Relaxed point defects in CoNiB (P4/mbm)

Each is one defect in a periodic cell, named by the atoms that it adds and removes. Nearby atoms may have rearranged, and its site needn't be the most stable one. Unless it was free, the lattice is the bulk crystal's, which may come from another functional.

One interstitial H atom (B16Co16HNi16, net moment 0.1 μB), relaxed in r2SCAN with the lattice free:
49
Lattice="-9.8576 9.8576 0 -14.7864 14.7864 -4.2011 -19.786 9.7869 0" pbc="T T T"
Co -28.832 22.919 -4.19
Co -35.35 26.259 -4.19
B -14.787 14.785 -3.188
B -22.213 17.183 -3.197
B -17.251 17.249 -3.188
B -24.711 19.68 -3.197
B -32.111 22.138 -3.197
B -27.145 22.143 -3.188
B -29.609 24.606 -3.188
B -39.471 29.498 -3.197
H -22.198 19.696 -3.095
Ni -11.453 10.726 -2.083
Ni -13.969 11.466 -2.103
Ni -15.638 13.136 -2.119
Ni -18.118 13.918 -2.106
Ni -21.379 15.582 -2.106
Ni -16.42 15.616 -2.106
Ni -23.858 16.353 -2.107
Ni -18.9 16.398 -2.119
Ni -25.54 18.036 -2.107
Ni -20.57 18.067 -2.103
Ni -28.012 18.806 -2.106
Ni -23.085 18.808 -2.083
Ni -26.312 20.514 -2.106
Ni -28.784 21.285 -2.107
Ni -30.466 22.967 -2.107
Ni -32.945 23.739 -2.106
B -14.83 9.821 -1.014
B -17.286 12.279 -1.029
B -24.71 14.713 -1.029
B -19.757 14.75 -1.029
B -27.18 17.184 -1.029
B -22.215 17.206 -1.014
B -29.637 19.642 -1.014
B -32.109 22.115 -1.014
Co -4.143 3.24 -0.007
Co -6.56 4.058 -0.033
Co -8.263 5.761 -0.033
Co -10.68 6.579 -0.007
Co -9.081 8.178 -0.007
Co -16.477 8.978 -0.007
Co -11.514 9.012 -0.004
Co -18.132 10.627 -0.007
Co -13.167 10.664 -0.004
Co -15.6 11.498 -0.007
Co -18.969 13.067 -0.017
Co -21.409 13.904 -0.007
Co -23.058 15.559 -0.007
Co -25.497 16.396 -0.017
